Relaxed structures: Fm-3m Na2Te(110) on I23 Bi12GeO20(110)

2 cells of Na2Te(110) on 1 of Bi12GeO20(110), with [1-12] along [1-1-1]; the film is strained by −1.0% and −1.0% in the plane and +0.8% along its normal. The learned potential PET-MAD placed the film on the substrate, for up to three pairs of terminations. DFT then relaxed up to 6 Å on each side of the interface, with the rest of the substrate held and the rest of the film rigid, and the same atoms of each slab alone.

The interface (36 Bi, 3 Ge, 32 Na, 60 O and 16 Te atoms), relaxed in r2SCAN+rVV10:
147
Lattice="8.7578 0 0 -2.9193 8.257 0 0 0 53.76" pbc="T T F"
Bi 3.986 3.894 6.583
O 4.579 6.088 6.887
O 2.211 4.739 7.188
O -1.004 3.807 7.28
O 2.108 8.01 7.421
Bi 6.62 5.677 7.723
Bi 2.961 0.207 7.778
O 3.488 2.208 7.934
O 5.245 4.147 8.367
Bi 2.96 6.446 8.41
O 0.713 0.889 8.542
Bi 0.623 3.514 8.525
Bi 6.081 2.1 8.885
O 0.503 5.673 9.053
O 6.378 6.574 9.809
O 3.364 0.032 9.881
Ge 0.044 0.052 9.91
O 7.042 0.07 9.944
O 7.624 3.202 9.978
O 5.091 2.379 10.755
Bi 0.081 6.318 10.975
Bi 2.974 1.863 11.061
Bi 4.885 4.929 11.296
O 0.633 0.744 11.419
O 2.174 6.314 11.582
O 0.747 4.045 11.807
Bi -0.931 2.827 12.105
Bi 3.039 8.068 12.32
O 6.607 4.652 12.463
O 3.513 0.578 12.636
O 3.687 3.736 12.689
O 4.696 6.641 12.727
Bi 1.988 4.601 13.542
Bi -2.164 7.536 13.465
O 8.131 0.593 14.317
O 1.776 2.512 14.279
O 2.293 7.633 14.37
O -0.735 3.651 14.543
Bi 3.675 1.426 14.686
Bi 5.895 4.193 14.901
O 6.432 6.185 15.224
O 2.293 0.031 15.398
O 3.51 4.964 15.632
Bi 0.119 2.151 15.719
Bi 3.675 7.552 15.934
Bi 0.119 6.295 16.046
O 6.432 1.494 16.224
O 3.51 2.458 17.079
O 1.147 4.128 17.079
Ge 2.919 4.128 17.079
O 6.348 4.128 17.079
O 1.776 7.361 17.079
O -0.735 6.563 17.933
Bi 5.895 2.211 18.111
Bi 5.895 5.982 18.223
Bi 1.988 0.829 18.438
O 3.51 4.964 18.525
O -0.735 2.172 18.76
O 3.687 8.126 18.933
Bi 1.988 6.955 19.256
Bi 0.119 3.94 19.471
O 3.687 0.524 19.614
O 6.432 4.706 19.787
O -2.151 7.864 19.84
O 1.776 2.512 19.878
Bi 3.675 3.408 20.615
Bi 7.827 0.472 20.692
O 4.696 6.641 21.43
O -0.627 3.505 21.521
O 2.293 4.722 21.468
O 2.184 7.78 21.694
Bi 6.594 5.554 21.837
Bi 2.976 0.064 22.052
O 3.513 2.053 22.354
O 5.207 4.164 22.558
O 0.519 0.807 22.768
Bi 3.025 6.254 22.848
Bi 0.741 3.434 23.104
Bi 5.919 2.192 23.242
O 0.609 5.653 23.391
O 3.417 0.031 24.216
O -1.17 3.309 24.189
O -2.272 6.607 24.244
Ge 0.032 0.018 24.272
O 4.098 8.254 24.406
O 5.176 2.387 25.174
Bi 0.012 6.407 25.254
Bi 3.016 1.791 25.474
O 0.698 0.949 25.601
Bi 5.019 5.045 25.699
O 0.765 4.036 25.977
O 2.233 6.332 25.951
Bi -0.952 2.86 26.337
Bi 3.238 8.045 26.636
O 6.712 4.661 26.848
O 4.967 6.811 26.916
O 3.402 0.523 27.021
O 3.763 3.966 27.338
Na -1.847 8.146 27.599
Bi 1.897 4.841 27.715
Na 5.428 5.347 28.74
Na 3.797 1.905 28.777
Te 0.395 2.519 29.314
Te 2.995 7.246 29.695
Na 1.389 4.859 31.154
Na 7.111 3.338 31.597
Te -1.363 6.513 31.718
Te 4.098 2.853 31.819
Na 1.315 1.309 31.869
Na 1.295 8.074 31.95
Na 4.479 5.898 31.978
Na 5.686 1.588 34.411
Te -0.149 2.618 34.411
Na 2.775 3.649 34.412
Na -0.152 5.717 34.411
Te 2.771 6.747 34.411
Na 5.694 7.777 34.412
Na 1.308 1.588 36.985
Te 4.23 2.618 36.985
Na 7.153 3.649 36.985
Na 4.227 5.717 36.985
Te -1.608 6.747 36.985
Na 1.315 7.777 36.985
Na 5.686 1.588 39.558
Te -0.149 2.618 39.558
Na 2.775 3.649 39.558
Na -0.152 5.717 39.558
Te 2.771 6.747 39.558
Na 5.694 7.777 39.558
Na 1.308 1.588 42.131
Te 4.23 2.618 42.131
Na 7.153 3.649 42.132
Na 4.227 5.717 42.131
Te -1.608 6.747 42.131
Na 1.315 7.777 42.132
Na 5.663 1.605 44.696
Na 2.793 3.638 44.694
Na -0.176 5.733 44.696
Na 5.712 7.767 44.694
Te -0.151 2.621 44.752
Te 2.768 6.749 44.752
Na 1.443 1.503 47.154
Te 4.234 2.626 47.228
Na 7.023 3.752 47.16
Na 4.362 5.631 47.154
Te -1.604 6.755 47.228
Na 1.185 7.881 47.16

The strained slab of Fm-3m Na2Te(110) alone (32 Na and 16 Te atoms), relaxed in r2SCAN+rVV10:
48
Lattice="8.7578 0 0 -2.9193 8.257 0 0 0 32" pbc="T T F"
Te -0.164 2.638 7.044
Te 2.756 6.766 7.044
Na 5.802 1.514 7.117
Na 2.625 3.764 7.112
Na -0.036 5.643 7.117
Na 5.544 7.892 7.112
Te 4.21 2.634 9.52
Te -1.629 6.762 9.52
Na 1.268 1.617 9.575
Na 7.154 3.651 9.576
Na 4.187 5.745 9.575
Na 1.315 7.78 9.576
Na 5.667 1.601 12.14
Te -0.168 2.63 12.139
Na 2.756 3.661 12.14
Na -0.171 5.729 12.14
Te 2.752 6.759 12.139
Na 5.675 7.789 12.14
Na 1.289 1.601 14.713
Te 4.211 2.63 14.713
Na 7.134 3.661 14.713
Na 4.208 5.729 14.713
Te -1.627 6.759 14.713
Na 1.296 7.789 14.713
Na 5.667 1.601 17.286
Te -0.168 2.63 17.286
Na 2.756 3.661 17.287
Na -0.171 5.729 17.286
Te 2.752 6.759 17.286
Na 5.675 7.789 17.287
Na 1.289 1.601 19.86
Te 4.211 2.63 19.859
Na 7.134 3.661 19.86
Na 4.208 5.729 19.86
Te -1.627 6.759 19.859
Na 1.296 7.789 19.86
Na 5.644 1.617 22.425
Na 2.774 3.651 22.423
Na -0.195 5.745 22.425
Na 5.693 7.779 22.423
Te -0.17 2.633 22.48
Te 2.749 6.762 22.48
Na 1.424 1.515 24.883
Na 7.004 3.764 24.889
Na 4.343 5.644 24.883
Na 1.166 7.893 24.889
Te 4.215 2.639 24.956
Te -1.623 6.767 24.956
